Relaxed structures from a DFT study of these cases:
- tricarbonyl(trimethylenemethane)ruthenium adsorbed on a full inhibitor layer of trichloro(propyl)silane (bound by Si(nPr)Cl3 + H* → SiC3H7Cl2* + HCl; 2.6 per nm²) on amorphous Si3N4 with 4.3 NH2 and 4.3 NH per nm²
- the reaction Ru(tmm)(CO)3 → Ru(tmm)(CO)2* + CO (Ru(tmm)(CO)3 = tricarbonyl(trimethylenemethane)ruthenium) at a full inhibitor layer of trichloro(propyl)silane (bound by Si(nPr)Cl3 + H* → SiC3H7Cl2* + HCl; 2.6 per nm²) on amorphous Si3N4 with 4.3 NH2 and 4.3 NH per nm²
- the reaction N-H* + Ru(tmm)(CO)3 → N-Ru(CO)3(tmm·H)* (Ru(tmm)(CO)3 = tricarbonyl(trimethylenemethane)ruthenium) at a full inhibitor layer of trichloro(propyl)silane (bound by Si(nPr)Cl3 + H* → SiC3H7Cl2* + HCl; 2.6 per nm²) on amorphous Si3N4 with 4.3 NH2 and 4.3 NH per nm²
- tricarbonyl(trimethylenemethane)ruthenium adsorbed on a full inhibitor layer of trichloro(propyl)silane (bound by Si(nPr)Cl3 + H* → SiC3H7Cl2* + HCl; 2.6 per nm²), less one molecule per cell, on amorphous Si3N4 with 4.3 NH2 and 4.3 NH per nm²
- the reaction N-H* + Ru(tmm)(CO)3 → N-Ru(CO)3(tmm·H)* (Ru(tmm)(CO)3 = tricarbonyl(trimethylenemethane)ruthenium) at a full inhibitor layer of trichloro(propyl)silane (bound by Si(nPr)Cl3 + H* → SiC3H7Cl2* + HCl; 2.6 per nm²), less one molecule per cell, on amorphous Si3N4 with 4.3 NH2 and 4.3 NH per nm²
- the reaction Ru(tmm)(CO)3 → Ru(tmm)(CO)2* + CO (Ru(tmm)(CO)3 = tricarbonyl(trimethylenemethane)ruthenium) at a full inhibitor layer of trichloro(propyl)silane (bound by Si(nPr)Cl3 + H* → SiC3H7Cl2* + HCl; 2.6 per nm²), less one molecule per cell, on amorphous Si3N4 with 4.3 NH2 and 4.3 NH per nm²

They can include metastable forms and reference structures, such as a clean host or a free molecule. Learned potentials proposed many of the starting structures, and made any amorphous part.

A slab (C13Cl4H46N46O3RuSi33), relaxed in r2SCAN+rVV10 with the first 39 atoms held:
146
Lattice="10.7284 0 0 0.5929 10.8538 0 0 0 32.5" pbc="T T F"
H 2.188 4.547 6
H 5.754 2.33 6.18
H 10.494 4.261 6.169
H 3.997 7.335 6.398
H 6.981 8.052 6.418
H 3.483 2.948 6.589
H 6.258 10.457 6.727
H 5.228 4.859 6.786
Si 1.007 4.577 6.898
H 1.956 8.568 7.009
H 10.335 1.802 7.179
N 3.734 6.919 7.282
Si 5.192 1.868 7.478
N 3.711 2.662 7.536
N 8.811 6.255 7.483
H 2.967 10.382 7.474
N 5.474 0.144 7.553
H 8.732 0.884 7.606
H 11.187 8.916 7.608
N 0.959 6.191 7.706
Si 7.428 7.49 7.714
N 8.138 0.096 7.828
Si 4.791 5.75 7.882
Si 2.231 7.385 7.867
N 10.335 8.554 8.019
N 1.193 3.546 8.275
Si 10.277 6.88 8.401
N 3.258 10.443 8.433
Si 10.619 2.415 8.501
N 6.178 6.616 8.522
Si 6.697 0.455 8.707
N 6.376 2.136 8.839
Si 2.889 3.427 8.774
Si 9.291 9.658 8.783
Si 8.696 4.95 8.914
N 7.897 8.588 8.904
N 9.094 3.269 8.985
N 3.942 4.813 9.137
N 2.371 7.853 9.543
Si 2.254 0.795 9.61
N 0.534 1.137 9.562
Si 3.478 9.262 9.634
Si 7.488 3.033 9.84
N 9.794 5.973 9.793
N 7.274 4.749 9.894
N 3.081 2.257 9.983
N 4.978 8.631 9.993
Si 6.63 8.924 10.022
Si 6.42 6.208 10.225
N 7.106 10.53 10.345
N 9.652 10.502 10.307
Si 3.92 5.096 10.826
N 3.388 10.559 10.808
Si 10.525 0.255 10.896
Si 1.98 7.076 11.105
N 6.998 7.628 11.143
N 5.009 6.287 11.246
N 2.296 5.353 11.263
N 7.753 2.455 11.457
Si 10.04 5.741 11.455
Si 8.436 10.307 11.496
Si 3.64 2.446 11.607
N 4.631 3.791 11.626
Si 4.738 7.958 11.634
N 0.956 9.666 11.622
N 10.522 4.109 11.816
N 0.396 7.05 11.77
N 3.051 8.022 12.137
N 4.717 1.248 12.189
N 10.44 1.342 12.263
Si 9.415 2.777 12.263
Si 4.318 10.712 12.275
Si 1.463 4.266 12.392
Si 10.648 8.557 12.433
N 8.985 8.848 12.37
Si 6.411 1.735 12.518
N 2.203 2.687 12.541
N 8.707 6.009 12.504
H 4.968 4.045 12.55
Si 7.944 7.504 12.566
N 5.203 9.288 12.668
Si 2.141 9.371 12.845
H 6.162 9.569 12.835
N 7.259 0.28 12.862
Si 1.232 1.424 13.222
H 8.614 5.341 13.265
N 2.889 10.849 13.317
H 7.586 0.02 13.781
N 6.218 2.742 13.91
N 8.977 3.234 13.867
N 1.617 5.004 13.921
N 0.885 8.75 13.92
H 6.977 3.421 13.997
H 1.503 6.002 14.013
N 7.139 7.611 14.129
H 6.201 7.188 14.16
H 9.776 3.609 14.367
H 6.942 8.584 14.362
H 8.572 2.535 14.478
H 4.062 6.177 14.611
N 0.753 1.964 14.775
H 1.333 4.509 14.755
H 3.919 7.979 15.028
H 3.301 3.058 15.086
H 10.655 1.535 15.169
C 4.381 7.016 15.223
Cl 5.073 0.281 15.388
Si 5.538 2.29 15.419
H 1.486 1.883 15.47
H 6.184 5.003 15.559
Si 0.685 8.696 15.595
C 4 3.175 15.925
H 4.205 4.249 15.971
C 9.075 5.654 16.021
H 0.62 6.326 16.04
Cl 9.376 9.189 15.984
O 9.719 4.707 16.213
C 5.306 6.891 16.202
H 2.202 7.009 16.282
Ru 7.83 7.042 16.258
C 6.197 5.725 16.375
C 1.136 7.163 16.504
H 5.643 8.996 16.648
Cl 1.72 10.199 16.554
Cl 7.032 2.451 16.839
H 1.391 3.569 16.937
C 5.937 7.992 16.945
H 3.058 1.671 17.17
C 3.376 2.717 17.249
H 6.151 5.222 17.34
C 2.205 3.601 17.664
H 2.526 4.641 17.748
H 4.138 2.736 18.035
C 8.128 6.86 18.047
C 0.913 7.182 18.032
H 5.88 7.885 18.028
H 0.498 6.216 18.333
H 10.887 7.925 18.311
H 1.797 3.294 18.629
H 2.95 6.69 18.591
H 2.625 8.416 18.551
C 2.196 7.448 18.811
O 8.28 6.732 19.18
H 2.008 7.438 19.886
O 9.707 5.732 24.197
C 10.202 4.855 24.698

A slab (C12Cl4H46N46O2RuSi33), relaxed in r2SCAN+rVV10 with the first 39 atoms held:
144
Lattice="10.7284 0 0 0.5929 10.8538 0 0 0 32.5" pbc="T T F"
H 2.188 4.547 6
H 5.754 2.33 6.18
H 10.494 4.261 6.169
H 3.997 7.335 6.398
H 6.981 8.052 6.418
H 3.483 2.948 6.589
H 6.258 10.457 6.727
H 5.228 4.859 6.786
Si 1.007 4.577 6.898
H 1.956 8.568 7.009
H 10.335 1.802 7.179
N 3.734 6.919 7.282
Si 5.192 1.868 7.478
N 3.711 2.662 7.536
N 8.811 6.255 7.483
H 2.967 10.382 7.474
N 5.474 0.144 7.553
H 8.732 0.884 7.606
H 11.187 8.916 7.608
N 0.959 6.191 7.706
Si 7.428 7.49 7.714
N 8.138 0.096 7.828
Si 4.791 5.75 7.882
Si 2.231 7.385 7.867
N 10.335 8.554 8.019
N 1.193 3.546 8.275
Si 10.277 6.88 8.401
N 3.258 10.443 8.433
Si 10.619 2.415 8.501
N 6.178 6.616 8.522
Si 6.697 0.455 8.707
N 6.376 2.136 8.839
Si 2.889 3.427 8.774
Si 9.291 9.658 8.783
Si 8.696 4.95 8.914
N 7.897 8.588 8.904
N 9.094 3.269 8.985
N 3.942 4.813 9.137
N 2.371 7.853 9.543
Si 2.254 0.795 9.61
N 0.534 1.137 9.562
Si 3.479 9.261 9.634
Si 7.487 3.033 9.84
N 9.794 5.973 9.793
N 7.274 4.749 9.894
N 3.081 2.257 9.983
N 4.979 8.631 9.993
Si 6.631 8.924 10.022
Si 6.42 6.208 10.225
N 7.106 10.53 10.345
N 9.652 10.503 10.306
Si 3.92 5.096 10.826
N 3.388 10.559 10.808
Si 10.525 0.256 10.896
Si 1.981 7.076 11.104
N 6.998 7.629 11.144
N 5.009 6.287 11.246
N 2.296 5.353 11.263
N 7.752 2.456 11.457
Si 10.04 5.742 11.455
Si 8.436 10.308 11.496
Si 3.639 2.446 11.607
N 4.63 3.791 11.627
Si 4.739 7.958 11.634
N 0.957 9.666 11.621
N 10.522 4.109 11.816
N 0.396 7.05 11.769
N 3.052 8.022 12.136
N 4.717 1.248 12.189
N 10.439 1.343 12.262
Si 9.414 2.777 12.263
Si 4.319 10.712 12.275
Si 1.463 4.266 12.392
Si 10.649 8.558 12.432
N 8.986 8.85 12.369
Si 6.41 1.736 12.518
N 2.202 2.687 12.541
N 8.708 6.01 12.506
H 4.968 4.045 12.55
Si 7.945 7.506 12.567
N 5.202 9.289 12.668
Si 2.143 9.371 12.844
H 6.161 9.567 12.839
N 7.259 0.281 12.863
Si 1.231 1.423 13.221
H 8.617 5.345 13.268
N 2.889 10.849 13.316
H 7.586 0.021 13.782
N 6.217 2.746 13.909
N 8.977 3.234 13.867
N 1.615 5.003 13.922
N 0.886 8.749 13.918
H 6.974 3.427 13.993
H 1.504 6.002 14.015
N 7.144 7.623 14.131
H 6.201 7.209 14.167
H 9.776 3.604 14.369
H 6.962 8.598 14.363
H 8.567 2.535 14.476
H 4.068 6.172 14.606
N 0.751 1.957 14.777
H 1.332 4.508 14.755
H 3.921 7.976 15.015
H 3.298 3.072 15.085
H 10.651 1.529 15.167
C 4.383 7.014 15.217
Cl 5.062 0.293 15.388
Si 5.534 2.3 15.418
H 1.482 1.868 15.472
H 6.187 5.006 15.566
Si 0.692 8.69 15.594
C 3.997 3.188 15.924
H 4.203 4.261 15.971
C 9.073 5.657 16.022
H 0.619 6.319 16.047
Cl 9.385 9.19 15.987
O 9.711 4.706 16.214
C 5.306 6.896 16.198
H 2.202 6.999 16.286
Ru 7.83 7.048 16.258
C 6.197 5.732 16.379
C 1.137 7.157 16.506
Cl 1.743 10.185 16.549
H 5.643 9.003 16.629
Cl 7.026 2.46 16.84
H 1.383 3.564 16.93
C 5.936 8.002 16.935
H 3.064 1.68 17.171
C 3.374 2.728 17.247
H 6.149 5.233 17.346
C 2.196 3.604 17.659
H 2.509 4.647 17.74
H 4.135 2.755 18.035
C 8.123 6.868 18.049
C 0.912 7.187 18.034
H 5.875 7.904 18.019
H 0.483 6.229 18.34
H 10.897 7.943 18.307
H 2.647 8.395 18.543
H 1.789 3.297 18.624
H 2.938 6.663 18.61
C 2.197 7.44 18.815
O 8.271 6.742 19.183
H 2.005 7.448 19.889

A slab (C13Cl4H46N46O3RuSi33), relaxed in r2SCAN+rVV10 with the first 39 atoms held:
146
Lattice="10.7284 0 0 0.5929 10.8538 0 0 0 32.5" pbc="T T F"
H 2.188 4.547 6
H 5.754 2.33 6.18
H 10.494 4.261 6.169
H 3.997 7.335 6.398
H 6.981 8.052 6.418
H 3.483 2.948 6.589
H 6.258 10.457 6.727
H 5.228 4.859 6.786
Si 1.007 4.577 6.898
H 1.956 8.568 7.009
H 10.335 1.802 7.179
N 3.734 6.919 7.282
Si 5.192 1.868 7.478
N 3.711 2.662 7.536
N 8.811 6.255 7.483
H 2.967 10.382 7.474
N 5.474 0.144 7.553
H 8.732 0.884 7.606
H 11.187 8.916 7.608
N 0.959 6.191 7.706
Si 7.428 7.49 7.714
N 8.138 0.096 7.828
Si 4.791 5.75 7.882
Si 2.231 7.385 7.867
N 10.335 8.554 8.019
N 1.193 3.546 8.275
Si 10.277 6.88 8.401
N 3.258 10.443 8.433
Si 10.619 2.415 8.501
N 6.178 6.616 8.522
Si 6.697 0.455 8.707
N 6.376 2.136 8.839
Si 2.889 3.427 8.774
Si 9.291 9.658 8.783
Si 8.696 4.95 8.914
N 7.897 8.588 8.904
N 9.094 3.269 8.985
N 3.942 4.813 9.137
N 2.371 7.853 9.543
Si 2.267 0.797 9.609
N 0.548 1.14 9.551
Si 3.486 9.256 9.626
Si 7.484 3.038 9.834
N 9.792 5.975 9.802
N 7.276 4.751 9.894
N 3.086 2.263 9.996
N 4.989 8.638 9.979
Si 6.646 8.924 10.048
Si 6.434 6.217 10.233
N 7.11 10.539 10.339
N 9.649 10.526 10.296
Si 3.917 5.097 10.82
N 3.418 10.556 10.803
Si 10.526 0.265 10.872
Si 1.968 7.068 11.097
N 5.006 6.282 11.232
N 6.989 7.628 11.172
N 2.291 5.348 11.263
N 7.752 2.477 11.457
Si 9.999 5.769 11.478
Si 8.44 10.314 11.491
Si 3.648 2.464 11.622
N 4.642 3.803 11.629
Si 4.753 7.95 11.594
N 0.963 9.67 11.572
N 0.389 7.053 11.789
N 10.495 4.133 11.858
N 3.052 8.013 12.096
N 4.734 1.276 12.215
N 10.473 1.352 12.239
Si 4.377 10.72 12.248
Si 9.416 2.766 12.26
N 8.983 8.855 12.343
Si 1.45 4.288 12.402
Si 10.645 8.58 12.416
Si 6.443 1.734 12.524
H 4.992 4.068 12.544
N 8.679 6.044 12.546
N 2.215 2.721 12.563
N 5.259 9.303 12.571
Si 7.883 7.547 12.682
Si 2.176 9.389 12.759
N 7.385 0.358 12.856
Si 1.252 1.436 13.198
H 8.505 5.304 13.214
N 2.332 0.008 13.287
H 5.708 9.139 13.461
H 8.026 10.74 13.745
H 4.545 6.813 13.845
N 8.95 3.1 13.896
N 1.608 5.027 13.95
N 0.933 8.79 13.881
N 6.233 2.664 13.979
H 1.27 5.98 14.023
H 7.071 3.243 14.133
N 7.14 7.761 14.212
H 8.682 2.254 14.391
H 9.748 3.462 14.403
H 7.294 8.738 14.452
H 1.247 4.489 14.728
H 5.501 4.965 14.732
N 0.745 1.944 14.759
C 4.206 7.235 14.785
H 4.262 8.321 14.757
H 3.159 6.935 14.894
H 10.711 1.441 15.194
H 3.672 3.558 15.283
H 1.475 2.096 15.438
Cl 5.427 0.006 15.521
Si 5.599 2.09 15.452
Si 0.795 9.203 15.498
H 3.26 1.889 15.619
O 9.73 5.199 15.665
C 5.578 5.391 15.726
C 8.789 5.847 15.713
Cl 9.859 10.448 15.738
H 2.804 10.632 15.696
C 3.915 2.71 15.932
C 4.944 6.643 15.921
Ru 7.226 6.812 16.182
C 2.268 9.942 16.348
H 5.639 4.675 16.531
H 2.925 9.076 16.481
Cl 0.431 7.581 16.748
Cl 7.014 2.47 16.922
H 2.36 4.761 17.006
C 5.169 7.404 17.075
C 7.973 8.322 17.133
H 4.847 8.439 17.07
H 1.477 3.255 17.248
C 3.648 3.062 17.402
H 1.08 0.749 17.592
C 2.344 3.832 17.582
C 1.977 10.559 17.723
H 4.468 3.664 17.802
C 7.359 5.898 17.817
H 3.636 2.151 18.004
O 8.232 9.075 17.95
H 5.238 6.955 18.058
H 1.129 10.061 18.203
H 4.087 10.852 18.155
H 2.177 4.088 18.63
C 3.188 10.47 18.645
O 7.495 5.331 18.801
H 3.382 9.428 18.913
H 2.445 0.175 19.57

A slab (C6Cl4H40N46Si33), relaxed in r2SCAN+rVV10 with the first 39 atoms held:
129
Lattice="10.7284 0 0 0.5929 10.8538 0 0 0 27.5" pbc="T T F"
H 2.188 4.547 6
H 5.754 2.33 6.18
H 10.494 4.261 6.169
H 3.997 7.335 6.398
H 6.981 8.052 6.417
H 3.483 2.948 6.589
H 6.258 10.457 6.727
H 5.228 4.859 6.786
Si 1.007 4.577 6.898
H 1.956 8.568 7.009
H 10.335 1.802 7.178
N 3.734 6.919 7.282
Si 5.192 1.868 7.478
N 3.711 2.662 7.536
N 8.811 6.255 7.483
H 2.967 10.382 7.474
N 5.474 0.144 7.553
H 8.732 0.884 7.605
H 11.187 8.916 7.608
N 0.959 6.191 7.706
Si 7.428 7.49 7.714
N 8.138 0.096 7.828
Si 4.791 5.75 7.882
Si 2.231 7.385 7.867
N 10.335 8.554 8.019
N 1.193 3.546 8.275
Si 10.277 6.88 8.401
N 3.258 10.443 8.433
Si 10.619 2.415 8.501
N 6.178 6.616 8.522
Si 6.697 0.455 8.707
N 6.376 2.136 8.839
Si 2.889 3.427 8.774
Si 9.291 9.658 8.783
Si 8.696 4.95 8.914
N 7.897 8.588 8.904
N 9.094 3.269 8.985
N 3.942 4.813 9.137
N 2.371 7.853 9.543
Si 2.269 0.796 9.618
N 0.546 1.14 9.557
Si 3.486 9.262 9.632
Si 7.498 3.029 9.836
N 9.79 5.973 9.782
N 7.273 4.74 9.889
N 3.089 2.261 9.996
N 4.978 8.626 10.006
Si 6.638 8.915 10.042
Si 6.424 6.2 10.218
N 7.098 10.532 10.345
N 9.644 10.522 10.314
Si 3.924 5.089 10.827
N 3.431 10.561 10.815
Si 10.532 0.266 10.887
Si 1.967 7.055 11.099
N 7.037 7.589 11.102
N 5.01 6.282 11.249
N 2.3 5.334 11.285
Si 10.024 5.742 11.434
N 7.795 2.451 11.45
Si 8.42 10.338 11.509
Si 3.655 2.45 11.627
N 4.649 3.789 11.612
Si 4.698 7.942 11.623
N 0.971 9.663 11.568
N 11.108 7.046 11.747
N 10.512 4.109 11.767
N 3.026 7.988 12.141
N 4.741 1.272 12.252
N 10.498 1.346 12.262
Si 9.455 2.757 12.252
Si 4.379 10.703 12.28
Si 1.426 4.236 12.376
Si 10.626 8.572 12.369
N 8.958 8.862 12.365
Si 6.45 1.762 12.538
H 5.055 4.051 12.505
N 8.707 6.012 12.496
N 2.217 2.695 12.564
Si 7.912 7.509 12.554
N 5.254 9.271 12.598
Si 2.137 9.363 12.812
N 7.369 0.373 12.892
Si 1.278 1.39 13.26
H 8.656 5.401 13.299
N 2.928 10.81 13.324
H 5.773 9.113 13.458
N 6.365 2.882 13.846
H 7.972 10.722 13.766
N 9.121 3.18 13.913
H 7.291 3.35 13.899
N 0.844 8.768 13.85
N 1.263 4.807 13.996
N 7.048 7.637 14.047
H 0.911 5.746 14.137
H 9.867 3.774 14.273
H 6.43 6.877 14.31
H 9.02 2.383 14.534
H 2.071 4.667 14.59
H 7.613 7.898 14.846
N 0.875 1.624 14.908
H 0.538 2.534 15.187
H 3.255 7.911 15.196
Si 5.655 2.983 15.373
H 1.649 1.375 15.511
Cl 4.443 4.678 15.465
Si 11.201 8.791 15.479
Cl 4.453 1.36 15.756
Cl 9.698 10.156 15.935
Cl 10.287 6.985 16.01
C 3.053 7.989 16.272
H 2.359 10.042 16.275
H 7.561 4.015 16.429
C 1.972 9.048 16.529
H 2.679 7.006 16.578
H 7.566 2.275 16.656
C 6.923 3.165 16.71
H 4.772 9.249 16.668
H 5.099 7.519 16.829
C 4.353 8.297 17.004
H 1.697 9.075 17.588
C 6.399 3.344 18.136
H 4.189 8.368 18.082
H 5.776 4.242 18.185
H 5.747 2.503 18.391
H 8.181 4.294 18.927
H 8.148 2.543 19.135
C 7.531 3.444 19.151
H 7.149 3.571 20.166

A slab (C13Cl4H46N46O3RuSi33), relaxed in r2SCAN+rVV10 with the first 39 atoms held:
146
Lattice="10.7284 0 0 0.5929 10.8538 0 0 0 32.5" pbc="T T F"
H 2.188 4.547 6
H 5.754 2.33 6.18
H 10.494 4.261 6.169
H 3.997 7.335 6.398
H 6.981 8.052 6.418
H 3.483 2.948 6.589
H 6.258 10.457 6.727
H 5.228 4.859 6.786
Si 1.007 4.577 6.898
H 1.956 8.568 7.009
H 10.335 1.802 7.179
N 3.734 6.919 7.282
Si 5.192 1.868 7.478
N 3.711 2.662 7.536
N 8.811 6.255 7.483
H 2.967 10.382 7.474
N 5.474 0.144 7.553
H 8.732 0.884 7.606
H 11.187 8.916 7.608
N 0.959 6.191 7.706
Si 7.428 7.49 7.714
N 8.138 0.096 7.828
Si 4.791 5.75 7.882
Si 2.231 7.385 7.867
N 10.335 8.554 8.019
N 1.193 3.546 8.275
Si 10.277 6.88 8.401
N 3.258 10.443 8.433
Si 10.619 2.415 8.501
N 6.178 6.616 8.522
Si 6.697 0.455 8.707
N 6.376 2.136 8.839
Si 2.889 3.427 8.774
Si 9.291 9.658 8.783
Si 8.696 4.95 8.914
N 7.897 8.588 8.904
N 9.094 3.269 8.985
N 3.942 4.813 9.137
N 2.371 7.853 9.543
Si 2.27 0.797 9.623
N 0.546 1.151 9.575
Si 3.483 9.262 9.636
Si 7.503 3.025 9.839
N 9.788 5.967 9.775
N 7.275 4.738 9.895
N 3.097 2.259 9.994
N 4.977 8.625 10.003
Si 6.636 8.918 10.04
Si 6.422 6.198 10.218
N 7.099 10.533 10.344
N 9.647 10.534 10.317
Si 3.929 5.081 10.825
N 3.433 10.565 10.823
Si 10.536 0.266 10.901
Si 1.969 7.048 11.091
N 7.022 7.592 11.106
N 5.008 6.278 11.249
N 2.304 5.324 11.28
Si 10.017 5.733 11.423
N 7.807 2.437 11.451
Si 8.421 10.342 11.51
Si 3.656 2.446 11.627
N 4.658 3.779 11.601
Si 4.705 7.941 11.621
N 0.98 9.658 11.555
N 10.494 4.089 11.747
N 11.103 7.041 11.707
N 3.029 7.98 12.137
N 4.733 1.276 12.286
N 10.502 1.327 12.312
Si 9.454 2.743 12.271
Si 1.408 4.226 12.339
Si 10.626 8.563 12.339
N 8.96 8.857 12.342
Si 4.37 10.705 12.296
Si 6.457 1.763 12.549
N 2.206 2.692 12.55
H 5.067 4.041 12.492
N 8.713 6.017 12.493
Si 7.912 7.512 12.55
N 5.238 9.272 12.61
Si 2.13 9.347 12.812
N 7.367 0.367 12.901
Si 1.284 1.397 13.288
H 8.621 5.382 13.276
N 2.907 10.805 13.342
H 5.81 9.13 13.438
N 6.412 2.926 13.813
H 7.343 3.379 13.849
N 0.837 8.727 13.816
H 7.954 10.709 13.772
N 9.142 3.166 13.931
N 1.158 4.849 13.93
H 0.487 5.604 14.001
N 7.038 7.664 14.03
H 9.888 3.737 14.324
H 6.342 6.965 14.258
H 1.976 5.138 14.447
H 8.998 2.383 14.562
H 7.61 7.841 14.848
N 1.087 1.862 14.998
H 1.063 2.887 14.986
H 3.012 7.407 14.988
Cl 4.012 4.355 15.089
Si 5.691 3.152 15.319
H 2.009 1.631 15.377
Si 11.148 8.573 15.426
Cl 10.043 6.826 15.733
H 6.824 5.146 15.931
Cl 9.693 9.96 15.903
Cl 4.996 1.372 16.078
C 2.942 7.5 16.079
H 4.752 8.686 16.205
H 2.383 9.582 16.335
H 7.781 3.777 16.446
C 6.762 4.169 16.435
H 2.579 6.535 16.448
H 5.013 6.948 16.434
H 1.109 4.649 16.528
C 1.934 8.59 16.478
C 4.331 7.777 16.643
H 2.976 3.134 17.225
C 9.2 1.787 17.337
Ru 0.329 2.007 17.378
C 0.538 4.259 17.362
O 8.071 1.635 17.532
H 1.692 8.506 17.536
H 10.364 4.802 17.608
H 4.299 7.917 17.726
H 5.206 4.723 17.832
C 6.239 4.358 17.86
C 2.351 2.787 18.038
C 0.547 0.334 18.187
H 7.128 6.312 18.178
H 6.21 3.387 18.362
C 1.216 3.563 18.403
H 8.131 4.967 18.72
C 7.102 5.328 18.655
H 2.838 2.177 18.789
O 1.232 10.322 18.944
C 0.325 2.914 19.329
C 2.472 6.422 19.389
H 10.123 3.409 19.582
H 6.725 5.457 19.671
O 3.346 5.828 19.781
H 0.745 2.291 20.11

A slab (C12Cl4H46N46O2RuSi33), relaxed in r2SCAN+rVV10 with the first 39 atoms held:
144
Lattice="10.7284 0 0 0.5929 10.8538 0 0 0 32.5" pbc="T T F"
H 2.188 4.547 6
H 5.754 2.33 6.18
H 10.494 4.261 6.169
H 3.997 7.335 6.398
H 6.981 8.052 6.418
H 3.483 2.948 6.589
H 6.258 10.457 6.727
H 5.228 4.859 6.786
Si 1.007 4.577 6.898
H 1.956 8.568 7.009
H 10.335 1.802 7.179
N 3.734 6.919 7.282
Si 5.192 1.868 7.478
N 3.711 2.662 7.536
N 8.811 6.255 7.483
H 2.967 10.382 7.474
N 5.474 0.144 7.553
H 8.732 0.884 7.606
H 11.187 8.916 7.608
N 0.959 6.191 7.706
Si 7.428 7.49 7.714
N 8.138 0.096 7.828
Si 4.791 5.75 7.882
Si 2.231 7.385 7.867
N 10.335 8.554 8.019
N 1.193 3.546 8.275
Si 10.277 6.88 8.401
N 3.258 10.443 8.433
Si 10.619 2.415 8.501
N 6.178 6.616 8.522
Si 6.697 0.455 8.707
N 6.376 2.136 8.839
Si 2.889 3.427 8.774
Si 9.291 9.658 8.783
Si 8.696 4.95 8.914
N 7.897 8.588 8.904
N 9.094 3.269 8.985
N 3.942 4.813 9.137
N 2.371 7.853 9.543
Si 2.269 0.797 9.623
N 0.546 1.15 9.575
Si 3.483 9.263 9.636
Si 7.503 3.025 9.839
N 9.789 5.967 9.775
N 7.275 4.738 9.894
N 3.097 2.259 9.994
N 4.977 8.626 10.003
Si 6.636 8.918 10.04
Si 6.422 6.197 10.218
N 7.099 10.533 10.344
N 9.647 10.531 10.318
Si 3.929 5.082 10.825
N 3.431 10.565 10.823
Si 10.536 0.265 10.902
Si 1.969 7.048 11.092
N 7.023 7.592 11.104
N 5.009 6.279 11.249
N 2.304 5.324 11.28
Si 10.016 5.733 11.423
N 7.808 2.437 11.451
Si 8.421 10.339 11.51
Si 3.657 2.447 11.627
N 4.659 3.779 11.6
Si 4.704 7.941 11.621
N 0.979 9.658 11.559
N 10.494 4.089 11.747
N 11.102 7.04 11.71
N 3.028 7.98 12.137
N 4.734 1.276 12.285
N 10.503 1.327 12.312
Si 9.455 2.743 12.27
Si 1.409 4.226 12.338
Si 10.625 8.562 12.341
N 8.959 8.855 12.346
Si 4.37 10.705 12.296
Si 6.458 1.761 12.548
N 2.207 2.693 12.55
H 5.068 4.041 12.49
N 8.71 6.014 12.491
Si 7.91 7.51 12.55
N 5.239 9.272 12.609
Si 2.131 9.347 12.815
N 7.368 0.366 12.901
Si 1.285 1.398 13.289
H 8.62 5.38 13.275
N 2.907 10.806 13.343
H 5.801 9.127 13.442
N 6.415 2.922 13.813
N 0.838 8.726 13.82
H 7.955 10.709 13.773
N 9.144 3.165 13.932
H 7.349 3.371 13.852
N 1.161 4.848 13.93
H 0.498 5.611 14.001
N 7.029 7.655 14.028
H 9.886 3.741 14.322
H 6.337 6.949 14.25
H 1.982 5.128 14.448
H 9.008 2.381 14.563
H 7.599 7.829 14.848
N 1.086 1.866 14.998
H 1.061 2.892 14.982
H 3.074 7.484 15.007
Cl 4.034 4.386 15.074
Si 5.692 3.155 15.316
H 2.008 1.639 15.379
Si 11.137 8.569 15.426
Cl 10.009 6.832 15.708
Cl 9.698 9.969 15.91
H 6.849 5.13 15.951
Cl 4.97 1.385 16.073
C 2.925 7.485 16.094
C 6.772 4.148 16.443
H 2.525 6.5 16.353
H 2.355 9.555 16.403
H 7.785 3.741 16.451
H 1.054 4.668 16.505
H 4.969 6.89 16.522
C 1.905 8.558 16.503
H 4.713 8.642 16.501
C 4.268 7.685 16.787
H 2.958 3.196 17.192
C 9.209 1.779 17.363
Ru 0.335 2.025 17.384
C 0.502 4.278 17.351
O 8.083 1.617 17.57
H 10.32 4.805 17.603
H 1.638 8.447 17.554
H 5.227 4.714 17.848
C 6.252 4.327 17.871
H 4.154 7.681 17.873
C 2.35 2.846 18.016
C 0.59 0.355 18.191
H 7.189 6.255 18.213
H 6.203 3.35 18.359
C 1.207 3.605 18.39
H 8.157 4.878 18.74
C 7.137 5.267 18.678
H 2.857 2.249 18.764
O 1.295 10.341 18.943
C 0.339 2.942 19.328
H 10.131 3.421 19.592
H 6.764 5.394 19.696
H 0.781 2.332 20.108
